Relaxed structures from a DFT study of the Σ29 (730)[001] symmetric tilt grain boundary in fcc Rh

They can include metastable forms and reference structures, such as a clean host or a free molecule. Learned potentials proposed many of the starting structures, and made any amorphous part.

One form of the boundary (Rh96), relaxed in r2SCAN:
96
Lattice="3.8006 0 0 0 14.4723 0 0 0 24.6821" pbc="T T T"
Rh 0 13.475 0.13
Rh 1.9 3.234 0.39
Rh 0 7.492 0.637
Rh 1.9 11.735 0.877
Rh 0 1.492 1.147
Rh 1.9 5.744 1.395
Rh 0 9.973 1.664
Rh 1.9 14.217 1.905
Rh 0 4.003 2.152
Rh 1.9 8.234 2.412
Rh 0 12.489 2.623
Rh 1.9 2.239 2.881
Rh 0 6.507 3.141
Rh 1.9 10.764 3.345
Rh 0 0.49 3.642
Rh 1.9 4.748 3.889
Rh 0 8.97 4.144
Rh 1.9 13.222 4.424
Rh 0 3.018 4.611
Rh 1.9 7.23 4.967
Rh 0 11.477 5.158
Rh 1.9 1.234 5.365
Rh 0 5.481 5.571
Rh 1.9 9.76 5.726
Rh 0 13.934 6.22
Rh 1.9 3.812 6.459
Rh 0 1.933 6.897
Rh 0 7.707 6.876
Rh 1.9 12.16 6.857
Rh 1.9 0.47 8.007
Rh 0 4.924 8.026
Rh 1.9 9.17 7.986
Rh 0 11.048 8.424
Rh 1.9 6.698 8.662
Rh 0 2.524 9.157
Rh 1.9 12.717 9.311
Rh 0 8.47 9.517
Rh 1.9 4.241 9.725
Rh 0 14.466 9.915
Rh 1.9 10.254 10.272
Rh 0 5.985 10.459
Rh 1.9 1.734 10.739
Rh 0 11.984 10.993
Rh 1.9 7.726 11.241
Rh 0 3.528 11.538
Rh 1.9 13.743 11.742
Rh 0 9.476 12.001
Rh 1.9 5.253 12.26
Rh 0 0.998 12.471
Rh 1.9 11.239 12.731
Rh 0 6.98 12.978
Rh 1.9 2.737 13.218
Rh 0 12.98 13.488
Rh 1.9 8.729 13.736
Rh 0 4.499 14.006
Rh 1.9 0.256 14.246
Rh 0 10.47 14.493
Rh 1.9 6.239 14.753
Rh 0 1.983 14.964
Rh 1.9 12.233 15.222
Rh 0 7.965 15.482
Rh 1.9 3.708 15.686
Rh 0 13.983 15.983
Rh 1.9 9.725 16.23
Rh 0 5.502 16.485
Rh 1.9 1.251 16.765
Rh 0 11.454 16.952
Rh 1.9 7.242 17.308
Rh 0 2.996 17.499
Rh 1.9 13.238 17.706
Rh 0 8.992 17.912
Rh 1.9 4.712 18.067
Rh 0 0.538 18.561
Rh 1.9 10.66 18.8
Rh 1.9 2.312 19.198
Rh 0 6.766 19.217
Rh 0 12.539 19.238
Rh 1.9 5.303 20.327
Rh 1.9 14.002 20.348
Rh 0 9.548 20.367
Rh 0 3.424 20.765
Rh 1.9 7.774 21.003
Rh 0 11.948 21.498
Rh 1.9 1.755 21.652
Rh 0 6.002 21.858
Rh 1.9 10.232 22.066
Rh 0 0.006 22.256
Rh 1.9 4.218 22.613
Rh 0 8.487 22.8
Rh 1.9 12.738 23.08
Rh 0 2.488 23.334
Rh 1.9 6.747 23.582
Rh 0 10.944 23.879
Rh 1.9 0.729 24.083
Rh 0 4.997 24.343
Rh 1.9 9.219 24.601

One form of the boundary (Rh190), relaxed in r2SCAN:
190
Lattice="7.6012 0 0 0 14.4723 0 0 0 24.4572" pbc="T T T"
Rh 0 13.377 0.093
Rh 3.801 13.371 0.075
Rh 1.905 3.116 0.402
Rh 5.696 3.116 0.402
Rh 0 7.392 0.598
Rh 3.801 7.394 0.603
Rh 1.898 11.654 0.801
Rh 5.704 11.654 0.801
Rh 3.801 1.39 1.148
Rh 0 1.38 1.152
Rh 1.902 5.639 1.375
Rh 5.699 5.639 1.375
Rh 0 9.902 1.546
Rh 3.801 9.883 1.586
Rh 1.923 14.125 1.896
Rh 5.678 14.125 1.896
Rh 0 3.881 2.167
Rh 3.801 3.888 2.162
Rh 1.898 8.135 2.341
Rh 5.703 8.135 2.341
Rh 0 12.407 2.575
Rh 3.801 12.391 2.574
Rh 1.897 2.138 2.905
Rh 5.705 2.138 2.905
Rh 0 6.393 3.099
Rh 3.801 6.394 3.095
Rh 1.9 10.675 3.251
Rh 5.701 10.675 3.251
Rh 0 0.392 3.64
Rh 3.801 0.401 3.671
Rh 1.896 4.635 3.887
Rh 5.706 4.635 3.887
Rh 0 8.882 4.028
Rh 3.801 8.861 4.042
Rh 1.9 13.126 4.402
Rh 5.701 13.126 4.402
Rh 3.801 2.933 4.622
Rh 0 2.888 4.7
Rh 1.902 7.112 4.898
Rh 5.7 7.112 4.898
Rh 0 11.365 5.065
Rh 3.801 11.366 5.072
Rh 1.813 1.143 5.408
Rh 5.788 1.143 5.408
Rh 0 5.392 5.522
Rh 3.801 5.386 5.542
Rh 1.896 9.617 5.587
Rh 5.705 9.617 5.587
Rh 0 13.859 6.233
Rh 3.801 13.777 6.254
Rh 1.824 3.614 6.601
Rh 5.777 3.614 6.601
Rh 3.801 1.77 6.813
Rh 0 7.761 6.758
Rh 3.801 7.773 6.755
Rh 1.889 12.004 6.767
Rh 5.712 12.004 6.767
Rh 1.75 0.611 7.933
Rh 5.851 0.611 7.933
Rh 0 5.052 7.932
Rh 3.801 5.058 7.922
Rh 1.898 9.298 7.899
Rh 5.703 9.298 7.899
Rh 0 11.129 8.391
Rh 3.801 11.135 8.389
Rh 1.898 6.822 8.545
Rh 5.703 6.822 8.545
Rh 0 2.54 8.659
Rh 3.801 2.658 8.977
Rh 1.887 12.823 9.173
Rh 5.714 12.823 9.173
Rh 0 8.586 9.427
Rh 3.801 8.594 9.418
Rh 1.892 4.333 9.55
Rh 5.709 4.333 9.55
Rh 3.801 0.094 9.735
Rh 0 0.105 9.816
Rh 1.9 10.373 10.192
Rh 5.702 10.373 10.192
Rh 0 6.093 10.327
Rh 3.801 6.103 10.329
Rh 1.886 1.826 10.52
Rh 5.715 1.826 10.52
Rh 0 12.098 10.902
Rh 3.801 12.103 10.885
Rh 1.903 7.83 11.115
Rh 5.698 7.83 11.115
Rh 0 3.576 11.274
Rh 3.801 3.616 11.355
Rh 1.913 13.852 11.61
Rh 5.688 13.852 11.61
Rh 0 9.596 11.915
Rh 3.801 9.587 11.894
Rh 1.898 5.338 12.081
Rh 5.704 5.338 12.081
Rh 0 1.095 12.322
Rh 3.801 1.101 12.304
Rh 1.905 11.356 12.631
Rh 5.696 11.356 12.631
Rh 0 7.08 12.827
Rh 3.801 7.078 12.832
Rh 1.898 2.819 13.03
Rh 5.704 2.819 13.03
Rh 0 13.092 13.381
Rh 3.801 13.082 13.377
Rh 1.902 8.833 13.603
Rh 5.699 8.833 13.603
Rh 0 4.57 13.775
Rh 3.801 4.589 13.815
Rh 1.923 0.347 14.124
Rh 5.678 0.347 14.124
Rh 0 10.591 14.396
Rh 3.801 10.584 14.391
Rh 1.898 6.338 14.57
Rh 5.703 6.338 14.57
Rh 0 2.066 14.803
Rh 3.801 2.081 14.803
Rh 1.897 12.335 15.133
Rh 5.705 12.335 15.133
Rh 0 8.079 15.327
Rh 3.801 8.078 15.324
Rh 1.9 3.797 15.48
Rh 5.701 3.797 15.48
Rh 0 14.08 15.868
Rh 3.801 14.071 15.899
Rh 1.896 9.838 16.116
Rh 5.706 9.838 16.116
Rh 0 5.59 16.257
Rh 3.801 5.612 16.27
Rh 1.9 1.346 16.63
Rh 5.701 1.346 16.63
Rh 3.801 11.539 16.851
Rh 0 11.584 16.928
Rh 1.902 7.36 17.127
Rh 5.7 7.36 17.127
Rh 0 3.107 17.294
Rh 3.801 3.107 17.301
Rh 1.813 13.329 17.637
Rh 5.788 13.329 17.637
Rh 1.896 4.856 17.815
Rh 5.705 4.856 17.815
Rh 0 9.08 17.75
Rh 3.801 9.086 17.77
Rh 0 0.613 18.462
Rh 3.801 0.696 18.483
Rh 1.824 10.858 18.83
Rh 5.777 10.858 18.83
Rh 1.889 2.469 18.995
Rh 5.712 2.469 18.995
Rh 0 6.711 18.987
Rh 3.801 6.699 18.983
Rh 3.801 12.702 19.042
Rh 1.898 5.175 20.127
Rh 5.703 5.175 20.127
Rh 0 9.42 20.161
Rh 3.801 9.415 20.151
Rh 1.75 13.862 20.162
Rh 5.851 13.862 20.162
Rh 0 3.343 20.62
Rh 3.801 3.337 20.617
Rh 1.898 7.65 20.774
Rh 5.703 7.65 20.774
Rh 0 11.932 20.887
Rh 3.801 11.814 21.206
Rh 1.887 1.65 21.401
Rh 5.714 1.65 21.401
Rh 3.801 5.879 21.647
Rh 0 5.886 21.656
Rh 1.892 10.14 21.779
Rh 5.709 10.14 21.779
Rh 0 14.368 22.045
Rh 3.801 14.378 21.964
Rh 1.9 4.099 22.42
Rh 5.702 4.099 22.42
Rh 0 8.38 22.556
Rh 3.801 8.369 22.557
Rh 1.886 12.646 22.749
Rh 5.715 12.646 22.749
Rh 0 2.374 23.131
Rh 3.801 2.37 23.114
Rh 1.903 6.642 23.344
Rh 5.698 6.642 23.344
Rh 0 10.896 23.503
Rh 3.801 10.856 23.583
Rh 1.913 0.62 23.839
Rh 5.688 0.62 23.839
Rh 0 4.877 24.143
Rh 3.801 4.885 24.123
Rh 1.898 9.134 24.31
Rh 5.704 9.134 24.31

One form of the boundary (Rh96), relaxed in r2SCAN:
96
Lattice="3.8006 0 0 0 14.4723 0 0 0 24.6821" pbc="T T T"
Rh 0 12.489 0.08
Rh 1.9 2.239 0.338
Rh 0 6.507 0.598
Rh 1.9 10.764 0.802
Rh 0 0.49 1.098
Rh 1.9 4.748 1.346
Rh 0 8.97 1.6
Rh 1.9 13.221 1.88
Rh 0 3.018 2.068
Rh 1.9 7.23 2.424
Rh 0 11.477 2.615
Rh 1.9 1.234 2.822
Rh 0 5.481 3.028
Rh 1.9 9.76 3.182
Rh 0 13.934 3.677
Rh 1.9 3.812 3.915
Rh 0 7.706 4.333
Rh 1.9 12.16 4.313
Rh 0 1.933 4.353
Rh 1.9 9.169 5.442
Rh 1.9 0.47 5.463
Rh 0 4.924 5.482
Rh 0 11.048 5.88
Rh 1.9 6.698 6.119
Rh 0 2.524 6.613
Rh 1.9 12.717 6.768
Rh 0 8.47 6.974
Rh 1.9 4.24 7.181
Rh 0 14.466 7.372
Rh 1.9 10.254 7.728
Rh 0 5.985 7.916
Rh 1.9 1.734 8.195
Rh 0 11.984 8.45
Rh 1.9 7.726 8.698
Rh 0 3.528 8.994
Rh 1.9 13.743 9.198
Rh 0 9.476 9.458
Rh 1.9 5.253 9.716
Rh 0 0.998 9.928
Rh 1.9 11.239 10.188
Rh 0 6.98 10.434
Rh 1.9 2.737 10.675
Rh 0 12.98 10.945
Rh 1.9 8.729 11.192
Rh 0 4.499 11.462
Rh 1.9 0.256 11.702
Rh 0 10.47 11.949
Rh 1.9 6.239 12.209
Rh 0 1.983 12.421
Rh 1.9 12.233 12.679
Rh 0 7.965 12.939
Rh 1.9 3.708 13.143
Rh 0 13.983 13.439
Rh 1.9 9.725 13.687
Rh 0 5.502 13.941
Rh 1.9 1.251 14.221
Rh 0 11.454 14.409
Rh 1.9 7.243 14.765
Rh 0 2.996 14.956
Rh 1.9 13.238 15.163
Rh 0 8.992 15.369
Rh 1.9 4.712 15.524
Rh 0 0.538 16.018
Rh 1.9 10.66 16.256
Rh 1.9 2.312 16.654
Rh 0 6.766 16.674
Rh 0 12.539 16.694
Rh 1.9 5.303 17.783
Rh 0 9.548 17.823
Rh 1.9 14.002 17.804
Rh 0 3.424 18.221
Rh 1.9 7.774 18.46
Rh 0 11.948 18.954
Rh 1.9 1.756 19.109
Rh 0 6.002 19.315
Rh 1.9 10.232 19.522
Rh 0 0.006 19.713
Rh 1.9 4.218 20.069
Rh 0 8.487 20.257
Rh 1.9 12.738 20.536
Rh 0 2.488 20.791
Rh 1.9 6.747 21.039
Rh 0 10.944 21.335
Rh 1.9 0.729 21.539
Rh 0 4.997 21.799
Rh 1.9 9.219 22.057
Rh 0 13.475 22.269
Rh 1.9 3.234 22.529
Rh 0 7.492 22.775
Rh 1.9 11.735 23.016
Rh 0 1.493 23.286
Rh 1.9 5.744 23.533
Rh 0 9.973 23.803
Rh 1.9 14.217 24.043
Rh 0 4.003 24.29
Rh 1.9 8.234 24.55

One form of the boundary (Rh94), relaxed in r2SCAN:
94
Lattice="3.8006 0 0 0 14.4723 0 0 0 24.1967" pbc="T T T"
Rh 0 13.032 0.119
Rh 1.9 2.744 0.535
Rh 0 7.013 0.709
Rh 1.9 11.31 0.864
Rh 0 1.037 1.224
Rh 1.9 5.268 1.476
Rh 0 9.554 1.579
Rh 1.9 13.801 1.896
Rh 0 3.509 2.279
Rh 1.9 7.776 2.396
Rh 0 12.059 2.606
Rh 1.9 1.763 3.05
Rh 0 6.045 3.197
Rh 1.9 10.334 3.297
Rh 0 0.053 3.771
Rh 1.9 4.262 4.004
Rh 0 8.554 4.059
Rh 1.9 12.79 4.316
Rh 0 2.495 4.867
Rh 1.9 6.786 4.968
Rh 0 11.108 5.119
Rh 1.9 0.665 5.511
Rh 0 4.996 5.567
Rh 1.9 9.262 5.568
Rh 1.9 3.48 6.692
Rh 0 7.807 6.704
Rh 1.9 12.049 6.692
Rh 0 13.929 7.114
Rh 0 5.456 7.902
Rh 1.9 9.691 7.856
Rh 1.9 1.179 7.979
Rh 0 11.428 8.365
Rh 1.9 7.167 8.536
Rh 0 2.929 8.616
Rh 1.9 13.184 9.004
Rh 0 8.943 9.405
Rh 1.9 4.678 9.497
Rh 0 0.459 9.705
Rh 1.9 10.737 10.189
Rh 0 6.455 10.321
Rh 1.9 2.194 10.447
Rh 0 12.46 10.844
Rh 1.9 8.197 11.081
Rh 0 3.925 11.187
Rh 1.9 14.189 11.487
Rh 0 9.972 11.887
Rh 1.9 5.695 12.016
Rh 0 1.44 12.218
Rh 1.9 11.728 12.634
Rh 0 7.459 12.808
Rh 1.9 3.162 12.963
Rh 0 13.435 13.323
Rh 1.9 9.204 13.575
Rh 0 4.918 13.678
Rh 1.9 0.672 13.994
Rh 0 10.963 14.378
Rh 1.9 6.696 14.495
Rh 0 2.413 14.704
Rh 1.9 12.709 15.148
Rh 0 8.428 15.296
Rh 1.9 4.139 15.395
Rh 0 14.419 15.869
Rh 1.9 10.21 16.102
Rh 0 5.918 16.158
Rh 1.9 1.682 16.414
Rh 0 11.977 16.966
Rh 1.9 7.687 17.066
Rh 0 3.364 17.218
Rh 1.9 13.807 17.609
Rh 1.9 5.21 17.666
Rh 0 9.476 17.665
Rh 1.9 2.423 18.79
Rh 0 6.666 18.802
Rh 1.9 10.992 18.791
Rh 0 0.543 19.212
Rh 1.9 4.781 19.954
Rh 0 9.017 20
Rh 1.9 13.293 20.077
Rh 0 3.045 20.464
Rh 1.9 7.305 20.634
Rh 0 11.543 20.714
Rh 1.9 1.288 21.102
Rh 0 5.529 21.503
Rh 1.9 9.794 21.595
Rh 0 14.013 21.803
Rh 1.9 3.736 22.287
Rh 0 8.017 22.42
Rh 1.9 12.279 22.545
Rh 0 2.012 22.942
Rh 1.9 6.275 23.18
Rh 0 10.547 23.285
Rh 1.9 0.283 23.585
Rh 0 4.5 23.986
Rh 1.9 8.777 24.114

One form of the boundary (Rh186), relaxed in r2SCAN:
186
Lattice="7.6012 0 0 0 14.4723 0 0 0 23.9449" pbc="T T T"
Rh 0 5.2 0.136
Rh 3.801 5.215 0.132
Rh 1.904 9.481 0.293
Rh 5.697 9.481 0.293
Rh 0 13.727 0.574
Rh 3.801 13.723 0.571
Rh 1.901 3.45 0.916
Rh 5.7 3.45 0.916
Rh 0 7.722 1.111
Rh 3.801 7.709 1.078
Rh 1.909 11.966 1.31
Rh 5.693 11.966 1.31
Rh 0 1.692 1.694
Rh 3.801 1.709 1.691
Rh 1.902 5.988 1.869
Rh 5.699 5.988 1.869
Rh 0 10.269 1.99
Rh 3.801 10.215 2.083
Rh 1.897 14.439 2.421
Rh 5.705 14.439 2.421
Rh 0 4.193 2.642
Rh 3.801 4.199 2.639
Rh 1.993 8.498 2.797
Rh 5.608 8.498 2.797
Rh 0 12.693 2.975
Rh 3.801 12.713 2.954
Rh 1.9 2.422 3.492
Rh 5.701 2.422 3.492
Rh 0 6.685 3.681
Rh 3.801 6.78 3.663
Rh 1.975 10.924 3.934
Rh 5.626 10.924 3.934
Rh 0 0.619 4.138
Rh 3.801 0.618 4.138
Rh 1.904 4.913 4.187
Rh 5.697 4.913 4.187
Rh 0 9.133 4.167
Rh 0 3.461 5.3
Rh 3.801 3.455 5.29
Rh 1.986 7.891 5.312
Rh 5.615 7.891 5.312
Rh 0 12.157 5.299
Rh 3.801 12.19 5.307
Rh 1.895 14.029 5.756
Rh 5.706 14.029 5.756
Rh 3.801 9.714 6.032
Rh 0 9.798 6.395
Rh 1.914 5.531 6.469
Rh 5.687 5.531 6.469
Rh 0 1.247 6.597
Rh 3.801 1.237 6.605
Rh 1.909 11.495 6.891
Rh 5.692 11.495 6.891
Rh 0 7.237 7.058
Rh 3.801 7.256 7.107
Rh 1.904 3.001 7.216
Rh 5.697 3.001 7.216
Rh 0 13.257 7.603
Rh 3.801 13.253 7.611
Rh 1.931 9.004 7.874
Rh 5.67 9.004 7.874
Rh 3.801 4.749 8.077
Rh 0 4.752 8.056
Rh 1.897 0.525 8.309
Rh 5.704 0.525 8.309
Rh 3.801 10.752 8.625
Rh 0 10.791 8.723
Rh 1.89 6.532 8.876
Rh 5.711 6.532 8.876
Rh 0 2.274 9.036
Rh 3.801 2.28 9.06
Rh 1.904 12.508 9.386
Rh 5.697 12.508 9.386
Rh 0 8.271 9.599
Rh 3.801 8.262 9.622
Rh 1.895 4.007 9.763
Rh 5.706 4.007 9.763
Rh 0 14.251 10.062
Rh 3.801 14.255 10.059
Rh 1.903 10.019 10.401
Rh 5.698 10.019 10.401
Rh 0 5.762 10.581
Rh 3.801 5.769 10.584
Rh 1.898 1.514 10.793
Rh 5.703 1.514 10.793
Rh 3.801 11.766 11.117
Rh 0 11.788 11.165
Rh 1.874 7.519 11.368
Rh 5.727 7.519 11.368
Rh 0 3.242 11.546
Rh 3.801 3.252 11.56
Rh 1.906 13.498 11.862
Rh 5.696 13.498 11.862
Rh 0 9.272 12.108
Rh 3.801 9.257 12.104
Rh 1.904 4.991 12.266
Rh 5.697 4.991 12.266
Rh 0 0.746 12.547
Rh 3.801 0.749 12.544
Rh 1.901 11.023 12.888
Rh 5.7 11.023 12.888
Rh 0 6.75 13.083
Rh 3.801 6.763 13.05
Rh 1.909 2.507 13.282
Rh 5.693 2.507 13.282
Rh 0 12.78 13.666
Rh 3.801 12.763 13.664
Rh 1.902 8.485 13.841
Rh 5.699 8.485 13.841
Rh 0 4.204 13.963
Rh 3.801 4.257 14.055
Rh 1.897 0.033 14.393
Rh 5.705 0.033 14.393
Rh 0 10.28 14.615
Rh 3.801 10.274 14.612
Rh 1.993 5.975 14.769
Rh 5.608 5.975 14.769
Rh 0 1.779 14.947
Rh 3.801 1.76 14.926
Rh 1.9 12.051 15.464
Rh 5.701 12.051 15.464
Rh 3.801 7.693 15.635
Rh 0 7.787 15.653
Rh 1.975 3.549 15.907
Rh 5.626 3.549 15.907
Rh 0 5.339 16.14
Rh 0 13.853 16.111
Rh 3.801 13.854 16.111
Rh 1.904 9.56 16.16
Rh 5.697 9.56 16.16
Rh 0 2.316 17.271
Rh 3.801 2.282 17.279
Rh 1.986 6.581 17.284
Rh 5.615 6.581 17.284
Rh 0 11.012 17.272
Rh 3.801 11.017 17.262
Rh 1.895 0.443 17.728
Rh 5.706 0.443 17.728
Rh 3.801 4.758 18.005
Rh 0 4.674 18.367
Rh 1.914 8.941 18.441
Rh 5.687 8.941 18.441
Rh 0 13.226 18.569
Rh 3.801 13.236 18.577
Rh 1.909 2.977 18.864
Rh 5.692 2.977 18.864
Rh 0 7.235 19.03
Rh 3.801 7.216 19.079
Rh 1.904 11.472 19.188
Rh 5.697 11.472 19.188
Rh 0 1.216 19.576
Rh 3.801 1.219 19.583
Rh 1.931 5.468 19.847
Rh 5.67 5.468 19.847
Rh 0 9.72 20.028
Rh 3.801 9.723 20.049
Rh 1.897 13.948 20.281
Rh 5.704 13.948 20.281
Rh 3.801 3.72 20.597
Rh 0 3.681 20.695
Rh 1.89 7.94 20.848
Rh 5.711 7.94 20.848
Rh 0 12.198 21.008
Rh 3.801 12.192 21.033
Rh 1.904 1.965 21.359
Rh 5.697 1.965 21.359
Rh 0 6.201 21.571
Rh 3.801 6.211 21.595
Rh 1.895 10.466 21.735
Rh 5.706 10.466 21.735
Rh 0 0.221 22.034
Rh 3.801 0.217 22.031
Rh 1.903 4.453 22.374
Rh 5.698 4.453 22.374
Rh 0 8.71 22.553
Rh 3.801 8.703 22.556
Rh 1.898 12.958 22.765
Rh 5.703 12.958 22.765
Rh 0 2.685 23.138
Rh 3.801 2.707 23.089
Rh 1.874 6.954 23.341
Rh 5.727 6.954 23.341
Rh 0 11.23 23.518
Rh 3.801 11.221 23.532
Rh 1.906 0.975 23.835
Rh 5.696 0.975 23.835

The cleaved cell (Rh96, net moment 1.9 μB), relaxed in r2SCAN:
96
Lattice="3.8006 0 0 0 14.4723 0 0 0 37.6821" pbc="T T F"
Rh 1.901 9.242 6.965
Rh 0.001 5.022 7.199
Rh 1.901 0.771 7.438
Rh 0.001 10.956 7.652
Rh 1.901 6.736 7.863
Rh 0.001 2.514 8.108
Rh 1.901 12.736 8.335
Rh 0.001 8.463 8.523
Rh 1.901 4.232 8.768
Rh 0.001 0.005 9.01
Rh 1.901 10.268 9.315
Rh 0.001 6.018 9.57
Rh 1.901 1.768 9.807
Rh 0.001 12.017 10.073
Rh 1.901 7.768 10.327
Rh 0.001 3.529 10.566
Rh 1.901 13.743 10.782
Rh 0.001 9.492 11.043
Rh 1.901 5.266 11.304
Rh 0.001 1.017 11.54
Rh 1.901 11.246 11.788
Rh 0.001 6.998 12.044
Rh 1.901 2.745 12.263
Rh 0.001 12.989 12.56
Rh 1.901 8.739 12.81
Rh 0.001 4.49 13.038
Rh 1.901 0.255 13.279
Rh 0.001 10.473 13.544
Rh 1.901 6.244 13.807
Rh 0.001 1.993 14.023
Rh 1.901 12.239 14.287
Rh 0.001 7.98 14.553
Rh 1.901 3.726 14.749
Rh 0.001 13.994 15.037
Rh 1.901 9.738 15.3
Rh 0.001 5.508 15.535
Rh 1.901 1.262 15.81
Rh 0.001 11.466 16.015
Rh 1.901 7.25 16.364
Rh 0.001 3.005 16.552
Rh 1.901 13.253 16.767
Rh 0.001 9.004 16.976
Rh 1.901 4.721 17.121
Rh 0.001 0.551 17.603
Rh 1.901 10.679 17.87
Rh 1.901 2.317 18.251
Rh 0.001 6.781 18.288
Rh 0.001 12.557 18.303
Rh 1.901 5.295 19.382
Rh 0.001 9.521 19.431
Rh 1.901 14.025 19.387
Rh 0.001 3.424 19.833
Rh 1.901 7.758 20.081
Rh 0.001 11.925 20.551
Rh 1.901 1.747 20.709
Rh 0.001 5.987 20.919
Rh 1.901 10.211 21.128
Rh 0.001 14.458 21.315
Rh 1.901 4.203 21.674
Rh 0.001 8.467 21.873
Rh 1.901 12.713 22.14
Rh 0.001 2.472 22.388
Rh 1.901 6.728 22.647
Rh 0.001 10.931 22.928
Rh 1.901 0.711 23.129
Rh 0.001 4.972 23.399
Rh 1.901 9.198 23.658
Rh 0.001 13.446 23.871
Rh 1.901 3.204 24.142
Rh 0.001 7.458 24.404
Rh 1.901 11.693 24.64
Rh 0.001 1.468 24.873
Rh 1.901 5.719 25.124
Rh 0.001 9.948 25.416
Rh 1.901 14.199 25.636
Rh 0.001 3.975 25.896
Rh 1.901 8.219 26.142
Rh 0.001 12.468 26.375
Rh 1.901 2.221 26.64
Rh 0.001 6.472 26.9
Rh 1.901 10.73 27.113
Rh 0.001 0.496 27.354
Rh 1.901 4.745 27.611
Rh 0.001 8.969 27.873
Rh 1.901 13.219 28.11
Rh 0.001 2.995 28.368
Rh 1.901 7.206 28.672
Rh 0.001 11.433 28.912
Rh 1.901 1.191 29.158
Rh 0.001 5.464 29.348
Rh 1.901 9.715 29.572
Rh 0.001 13.936 29.817
Rh 1.901 3.684 30.031
Rh 0.001 7.973 30.242
Rh 1.901 12.222 30.481
Rh 0.001 1.969 30.717

The cleaved cell (Rh96, net moment 2.5 μB), relaxed in r2SCAN:
96
Lattice="3.8006 0 0 0 14.4723 0 0 0 37.6821" pbc="T T F"
Rh 1.901 9.233 6.592
Rh 0.001 5.035 6.82
Rh 0.001 10.933 7.282
Rh 1.901 6.734 7.491
Rh 0.001 2.539 7.781
Rh 1.901 12.687 7.999
Rh 0.001 8.446 8.155
Rh 1.901 4.233 8.408
Rh 0.001 0.016 8.679
Rh 1.901 10.248 8.959
Rh 0.001 6.003 9.207
Rh 1.901 1.729 9.369
Rh 0.001 12.01 9.687
Rh 1.901 7.765 9.952
Rh 0.001 3.511 10.185
Rh 1.901 13.74 10.398
Rh 0.001 9.482 10.684
Rh 1.901 5.262 10.954
Rh 0.001 1.009 11.152
Rh 1.901 11.236 11.419
Rh 0.001 6.988 11.672
Rh 1.901 2.735 11.883
Rh 0.001 12.99 12.17
Rh 1.901 8.73 12.441
Rh 0.001 4.478 12.655
Rh 1.901 0.254 12.905
Rh 0.001 10.471 13.174
Rh 1.901 6.239 13.446
Rh 0.001 1.982 13.642
Rh 1.901 12.232 13.912
Rh 0.001 7.973 14.181
Rh 1.901 3.711 14.356
Rh 0.001 13.984 14.655
Rh 1.901 9.731 14.922
Rh 0.001 5.502 15.168
Rh 1.901 1.254 15.44
Rh 0.001 11.461 15.641
Rh 1.901 7.245 15.991
Rh 0.001 2.999 16.172
Rh 1.901 13.249 16.391
Rh 0.001 8.998 16.603
Rh 1.901 4.712 16.742
Rh 0.001 0.544 17.229
Rh 1.901 10.679 17.485
Rh 1.901 2.315 17.872
Rh 0.001 6.78 17.909
Rh 0.001 12.553 17.929
Rh 1.901 5.307 19.002
Rh 1.901 14.02 19.018
Rh 0.001 9.543 19.055
Rh 0.001 3.431 19.449
Rh 1.901 7.773 19.699
Rh 0.001 11.944 20.183
Rh 1.901 1.757 20.327
Rh 0.001 6.003 20.541
Rh 1.901 10.226 20.75
Rh 0.001 0.002 20.944
Rh 1.901 4.223 21.289
Rh 0.001 8.485 21.495
Rh 1.901 12.728 21.771
Rh 0.001 2.487 22.01
Rh 1.901 6.746 22.268
Rh 0.001 10.947 22.558
Rh 1.901 0.727 22.758
Rh 0.001 4.988 23.027
Rh 1.901 9.218 23.282
Rh 0.001 13.468 23.495
Rh 1.901 3.23 23.745
Rh 0.001 7.476 24.029
Rh 1.901 11.713 24.269
Rh 0.001 1.493 24.491
Rh 1.901 5.736 24.756
Rh 0.001 9.961 25.043
Rh 1.901 14.216 25.266
Rh 0.001 3.999 25.513
Rh 1.901 8.239 25.77
Rh 0.001 12.479 25.992
Rh 1.901 2.247 26.258
Rh 0.001 6.497 26.522
Rh 1.901 10.748 26.74
Rh 0.001 0.505 26.974
Rh 1.901 4.754 27.266
Rh 0.001 8.992 27.507
Rh 1.901 13.235 27.733
Rh 0.001 3.031 27.989
Rh 1.901 7.222 28.296
Rh 0.001 11.457 28.538
Rh 1.901 1.246 28.711
Rh 0.001 5.5 28.979
Rh 1.901 9.735 29.21
Rh 0.001 13.934 29.519
Rh 1.901 3.694 29.678
Rh 0.001 7.999 29.875
Rh 1.901 12.244 30.132
Rh 0.001 1.962 30.388
Rh 1.901 0.27 31.09
